Relaxed surfaces of NiOsSb4 (C2/m)

Miller indices refer to the conventional cell with roughly a = 11.3 Å, b = 7.0 Å, c = 6.5 Å, beta = 89.8°. A slab's termination, or an adsorbate's site, needn't be the most stable one. Unless it was free, the lattice is the bulk crystal's, which may come from another functional.

A (110) slab (4 Ni, 4 Os and 16 Sb atoms), relaxed in r2SCAN+rVV10:
24
Lattice="6.4751 0 0 0.0038 6.6081 0 0 0 24.8062" pbc="T T F"
Sb 2.234 0.794 7.417
Sb 0.873 4.036 7.423
Ni 0.036 6.35 7.976
Os 3.118 3.054 8.256
Sb 4.168 5.448 8.262
Sb 5.53 2.01 8.421
Sb 0.916 5.761 10.225
Sb 2.296 2.286 10.522
Os 3.267 4.712 10.65
Ni 6.439 1.407 11.008
Sb 5.595 3.791 11.365
Sb 4.144 0.41 11.629
Sb 2.327 4.543 13.177
Sb 0.876 1.162 13.441
Ni 0.032 3.546 13.798
Os 3.205 0.241 14.156
Sb 4.175 2.667 14.285
Sb 5.56 5.8 14.581
Sb 0.941 2.943 16.385
Os 3.353 1.899 16.55
Sb 2.307 6.113 16.545
Ni 6.439 5.211 16.83
Sb 5.598 0.918 17.383
Sb 4.238 4.159 17.389

A (110) slab (4 Ni, 4 Os and 16 Sb atoms), relaxed in r2SCAN+rVV10:
24
Lattice="6.4751 0 0 0.0038 6.6081 0 0 0 24.8061" pbc="T T F"
Sb 2.221 3.063 7.476
Sb 0.85 6.35 7.543
Ni 0.007 2.032 8.173
Os 3.106 5.329 8.347
Sb 4.122 1.103 8.432
Sb 5.517 4.318 8.477
Sb 0.914 1.286 10.342
Sb 2.267 4.491 10.537
Os 3.262 0.332 10.949
Ni 6.459 3.576 11.008
Sb 5.62 5.923 11.445
Sb 4.195 2.667 11.515
Sb 2.276 6.14 13.291
Sb 0.852 2.884 13.361
Ni 0.012 5.231 13.798
Os 3.205 1.867 13.857
Sb 4.205 4.316 14.269
Sb 5.553 0.913 14.464
Sb 0.954 4.489 16.329
Sb 2.345 1.096 16.375
Os 3.365 3.478 16.459
Ni 6.46 0.167 16.633
Sb 5.621 2.457 17.263
Sb 4.25 5.744 17.33

A (201) slab (6 Ni, 6 Os and 24 Sb atoms), relaxed in r2SCAN+rVV10:
36
Lattice="7.1367 0 0 3.5684 8.533 0 0 0 26.9171" pbc="T T F"
Sb 7.137 0.871 7.616
Sb 3.568 2.261 7.666
Sb 5.49 5.084 8.619
Sb 8.784 5.084 8.619
Os 1.483 2.478 9.161
Os 5.653 2.478 9.161
Ni 3.568 6.72 9.2
Ni 7.137 6.738 9.537
Sb 5.338 8.451 9.93
Sb 8.935 8.451 9.93
Sb 3.568 2.753 10.89
Sb 7.137 2.96 11.267
Sb 3.568 5.56 11.407
Sb 7.137 5.739 11.812
Sb 1.674 0.087 12.824
Sb 5.463 0.087 12.824
Ni 3.568 1.745 13.34
Os 5.08 6.078 13.459
Os 9.194 6.078 13.459
Ni 7.137 1.878 13.577
Sb 1.895 3.536 14.093
Sb 5.242 3.536 14.093
Sb 7.137 6.416 15.106
Sb 3.568 6.596 15.51
Sb 3.568 0.662 15.651
Sb 7.137 0.869 16.027
Sb 1.799 3.704 16.987
Sb 5.338 3.704 16.987
Ni 7.137 5.417 17.38
Ni 3.568 5.435 17.717
Os 2.085 1.144 17.756
Os 5.052 1.144 17.756
Sb 5.49 7.072 18.298
Sb 8.784 7.072 18.298
Sb 7.137 1.361 19.252
Sb 3.568 2.751 19.301

A (20-1) slab (6 Ni, 6 Os and 24 Sb atoms), relaxed in r2SCAN+rVV10:
36
Lattice="7.1367 0 0 3.5684 8.5388 0 0 0 27.5992" pbc="T T F"
Sb 5.524 4.784 8.186
Sb 8.75 4.784 8.186
Sb 3.568 0.87 8.706
Sb 7.137 0.473 8.971
Ni 3.568 3.408 9.478
Os 5.683 7.398 9.525
Os 8.59 7.398 9.525
Ni 7.137 3.203 9.696
Sb 3.568 5.921 10.204
Sb 7.137 5.551 10.657
Sb 1.91 2.773 11.339
Sb 5.227 2.773 11.339
Sb 5.466 8.464 11.923
Sb 8.807 8.464 11.923
Sb 3.568 5.711 13.056
Sb 7.137 5.377 13.467
Ni 3.568 8.13 13.703
Os 2.064 3.744 13.8
Os 5.073 3.744 13.8
Ni 7.137 7.897 13.897
Sb 7.137 2.112 14.132
Sb 3.568 1.777 14.543
Sb 5.239 7.562 15.676
Sb 9.035 7.562 15.676
Sb 5.227 4.715 16.26
Sb 9.046 4.715 16.26
Sb 7.137 1.937 16.942
Sb 3.568 1.567 17.395
Ni 7.137 4.285 17.903
Os 1.454 0.09 18.074
Os 5.683 0.09 18.074
Ni 3.568 4.08 18.121
Sb 7.137 7.015 18.628
Sb 3.568 6.618 18.893
Sb 1.613 2.704 19.413
Sb 5.524 2.704 19.413
